Relaxed surfaces of Sr2MnTiO6 (Fm-3m)

Miller indices refer to the conventional cell with roughly a = 7.7 Å. A slab's termination, or an adsorbate's site, needn't be the most stable one. Unless it was free, the lattice is the bulk crystal's, which may come from another functional.

A (211) slab (8 Mn, 48 O, 16 Sr and 8 Ti atoms), relaxed in r2SCAN+U:
80
Lattice="5.446 0 0 0 13.34 0 0 0 27.9988" pbc="T T F"
O 5.376 12.103 7.339
O 5.371 5.462 7.369
Sr 5.376 0.945 8.434
Sr 5.374 7.67 8.52
O 2.65 0.837 8.604
Mn 5.375 4.353 8.598
O 2.659 7.573 8.649
Ti 5.378 11.017 8.669
O 4.045 3.248 9.115
O 1.263 3.253 9.131
O 1.335 9.919 9.139
O 3.976 9.921 9.143
Ti 2.653 2.066 9.873
Mn 2.655 8.787 9.94
O 5.37 5.583 9.971
Sr 2.654 5.52 10.115
O 5.38 12.245 10.058
Sr 2.654 12.184 10.175
O 1.26 1.096 10.888
O 4.054 1.096 10.881
O 1.293 7.815 10.865
O 4.016 7.819 10.87
O 2.661 3.376 11.638
O 2.652 10.034 11.611
Mn 5.377 0.022 11.677
Sr 5.378 3.279 11.651
Ti 5.377 6.703 11.684
Sr 5.377 9.958 11.719
O 1.308 5.532 12.396
O 3.997 5.539 12.398
O 1.271 12.238 12.412
O 4.036 12.238 12.408
Mn 2.655 4.425 13.149
Sr 2.654 1.127 13.181
O 5.374 1.08 13.194
Sr 2.655 7.79 13.206
Ti 2.654 11.085 13.183
O 5.381 7.766 13.258
O 1.315 3.352 13.978
O 4.002 3.361 13.979
O 1.276 9.985 14.023
O 4.035 9.983 14.02
O 2.651 5.575 14.742
Ti 5.377 2.255 14.817
Sr 5.378 5.55 14.794
Sr 5.378 12.214 14.819
O 2.658 12.261 14.806
Mn 5.378 8.916 14.851
O 1.308 1.096 15.591
O 3.989 1.109 15.589
O 1.277 7.808 15.605
O 4.035 7.803 15.601
Sr 2.654 3.382 16.281
Ti 2.655 6.638 16.317
Sr 2.655 10.062 16.35
Mn 2.655 13.318 16.323
O 5.382 3.306 16.389
O 5.375 9.965 16.362
O 1.292 5.526 17.134
O 4.015 5.521 17.132
O 1.337 12.237 17.118
O 3.989 12.253 17.113
Sr 5.377 1.156 17.825
O 2.65 1.096 17.941
Sr 5.378 7.82 17.885
O 2.659 7.757 18.029
Mn 5.378 4.553 18.06
Ti 5.376 11.273 18.127
O 1.255 3.424 18.862
O 4.06 3.418 18.857
O 1.313 10.079 18.881
O 3.976 10.1 18.874
Ti 2.656 2.324 19.331
O 5.375 5.768 19.351
Mn 2.652 8.988 19.402
O 5.384 12.503 19.396
Sr 2.657 5.671 19.481
Sr 2.651 12.396 19.565
O 2.654 7.878 20.631
O 2.658 1.237 20.66

A (110) slab (4 Mn, 24 O, 8 Sr and 4 Ti atoms), relaxed in r2SCAN+U:
40
Lattice="5.446 0 0 0 7.7018 0 0 0 26.3297" pbc="T T F"
O 4.373 0 8.03
O 1.226 3.851 8.005
Sr 0.057 1.949 9.049
O 2.713 1.94 9.049
Sr 0.057 5.753 9.049
O 2.713 5.762 9.049
Ti 3.009 0 9.122
Mn 2.53 3.851 9.136
O 4.269 3.851 10.208
O 1.179 0 10.299
O 1.569 3.851 10.632
O 3.954 0 10.688
Mn 0.059 0 11.788
O 0.004 1.902 11.793
Sr 2.694 1.913 11.822
Ti 5.347 3.851 11.789
O 0.004 5.799 11.793
Sr 2.694 5.788 11.822
O 1.476 0 13.01
O 3.923 3.851 13.012
O 4.245 0 13.318
O 1.246 3.851 13.32
Ti 2.82 0 14.54
Sr 0.028 1.938 14.508
O 2.717 1.948 14.536
Mn 2.662 3.851 14.542
Sr 0.028 5.764 14.508
O 2.717 5.753 14.536
O 4.213 3.851 15.643
O 1.154 0 15.697
O 1.543 3.851 16.031
O 3.899 0 16.122
Mn 0.191 0 17.194
Ti 5.157 3.851 17.209
O 0.008 1.911 17.281
Sr 2.664 1.902 17.281
O 0.008 5.791 17.281
Sr 2.664 5.8 17.281
O 1.495 0 18.325
O 3.794 3.851 18.301

A (100) slab (4 Mn, 24 O, 8 Sr and 4 Ti atoms), relaxed in r2SCAN+U with the first 20 atoms held:
40
Lattice="5.446 0 0 0 5.446 0 0 0 28.9049" pbc="T T F"
O 0 0 11.604
Sr 2.723 0 11.578
Sr 0 2.723 11.578
O 2.723 2.723 11.551
Mn 0 0 13.503
O 1.343 1.343 13.503
O 4.103 1.343 13.503
Ti 2.723 2.723 13.503
O 1.343 4.103 13.503
O 4.103 4.103 13.503
O 0 0 15.402
Sr 2.723 0 15.428
Sr 0 2.723 15.428
O 2.723 2.723 15.455
Ti 0 0 17.354
O 1.38 1.38 17.354
O 4.066 1.38 17.354
Mn 2.723 2.723 17.354
O 1.38 4.066 17.354
O 4.066 4.066 17.354
O 0 0 7.682
O 2.723 2.723 7.708
Sr 2.723 0 7.879
Sr 0 2.723 7.879
Ti 0 0 9.595
O 1.382 1.382 9.618
O 4.064 1.382 9.618
Mn 2.723 2.723 9.599
O 1.382 4.064 9.618
O 4.064 4.064 9.618
O 0 0 19.32
O 2.723 2.723 19.258
Sr 2.723 0 19.397
Sr 0 2.723 19.397
Mn 0 0 21.109
Ti 2.723 2.723 21.11
O 1.343 1.343 21.188
O 4.103 1.343 21.188
O 1.343 4.103 21.188
O 4.103 4.103 21.188

A (210) slab (6 Mn, 36 O, 12 Sr and 6 Ti atoms), relaxed in r2SCAN+U:
60
Lattice="7.7018 0 0 3.8509 8.6109 0 0 0 25.7331" pbc="T T F"
O 8.791 3.814 7.457
O 3.66 1.976 7.779
Sr 9.505 6.137 7.81
O 5.753 3.378 8.544
O 7.84 7.667 8.621
O 3.646 7.891 8.55
Mn 3.975 3.378 8.657
Ti 7.594 3.631 8.706
Sr 2.027 0.64 9.132
O 3.59 5.172 9.213
Sr 5.687 0.812 9.409
O 7.799 5.157 9.637
O 7.993 2.375 9.985
Ti 3.87 6.949 10.058
O 5.759 6.876 10.227
O 3.704 2.776 10.29
Mn 7.693 6.952 10.263
O 9.58 6.904 10.43
O 3.773 0.067 10.992
Sr 5.712 4.397 11.248
O 3.874 8.598 11.193
Sr 1.981 4.374 11.25
O 5.811 1.798 11.773
Mn 7.725 1.701 11.931
Ti 3.84 1.671 12.049
O 1.918 1.745 12.063
O 3.927 5.893 12.101
O 7.567 6.161 12.11
O 7.665 3.493 12.676
Sr 9.726 7.733 12.88
Sr 5.678 7.767 12.854
O 3.887 3.396 13.057
O 3.985 0.728 13.623
O 7.626 0.997 13.632
O 9.634 5.145 13.67
Ti 7.712 5.218 13.685
Mn 3.828 5.188 13.802
O 5.741 5.091 13.96
Sr 1.869 2.515 14.484
Sr 5.84 2.492 14.486
O 3.828 6.902 14.54
O 7.779 6.822 14.741
O 5.824 8.597 15.304
O 7.847 4.112 15.443
O 5.794 0.013 15.506
Mn 7.71 8.548 15.471
O 3.56 4.514 15.747
Ti 3.831 8.551 15.676
O 3.754 1.732 16.096
Sr 5.866 6.077 16.325
O 7.962 1.716 16.52
Sr 9.526 6.248 16.602
Ti 3.958 3.259 17.027
Mn 7.577 3.511 17.076
O 7.564 7.833 17.112
O 5.799 3.511 17.19
O 4.055 7.609 17.183
Sr 2.047 0.752 17.924
O 7.892 4.913 17.953
O 2.76 3.076 18.275
